Relaxed surfaces of Mg2N (R-3m)

Miller indices refer to the conventional cell with roughly a = 3.1 Å, c = 15.3 Å. A slab's termination, or an adsorbate's site, needn't be the most stable one. Unless it was free, the lattice is the bulk crystal's, which may come from another functional.

A (0001) slab (6 Mg and 3 N atoms), relaxed in r2SCAN:
9
Lattice="3.1905 0 0 -1.5953 2.7631 0 0 0 26.9072" pbc="T T F"
Mg 0 0 7.238
N 0 1.842 8.183
Mg 1.595 0.921 9.321
Mg 0 1.842 12.417
N 1.595 0.921 13.454
Mg 0 0 14.49
Mg 1.595 0.921 17.587
N 0 0 18.724
Mg 0 1.842 19.669

A (1 0 -1 10) slab (20 Mg and 10 N atoms), relaxed in r2SCAN:
30
Lattice="3.1905 0 0 0 10.6033 0 0 0 27.5352" pbc="T T F"
Mg 0 5.432 7.343
N 1.595 4.235 7.839
Mg 0 2.956 8.251
Mg 1.595 8.033 8.557
N 0 6.783 8.953
Mg 1.595 5.449 9.587
Mg 0 10.601 9.89
N 1.595 9.254 10.227
Mg 0 7.947 10.791
Mg 1.595 2.279 11.34
N 0 0.961 11.772
Mg 1.595 10.248 12.164
Mg 0 4.678 12.641
N 1.595 3.371 13.134
Mg 0 2.051 13.604
Mg 1.595 7.156 13.931
N 0 5.835 14.402
Mg 1.595 4.528 14.894
Mg 0 9.562 15.372
N 1.595 8.245 15.764
Mg 0 6.927 16.195
Mg 1.595 1.259 16.744
N 0 10.556 17.309
Mg 1.595 9.208 17.645
Mg 0 3.757 17.949
N 1.595 2.423 18.583
Mg 0 1.173 18.978
Mg 1.595 6.251 19.284
N 0 4.971 19.696
Mg 1.595 3.774 20.192
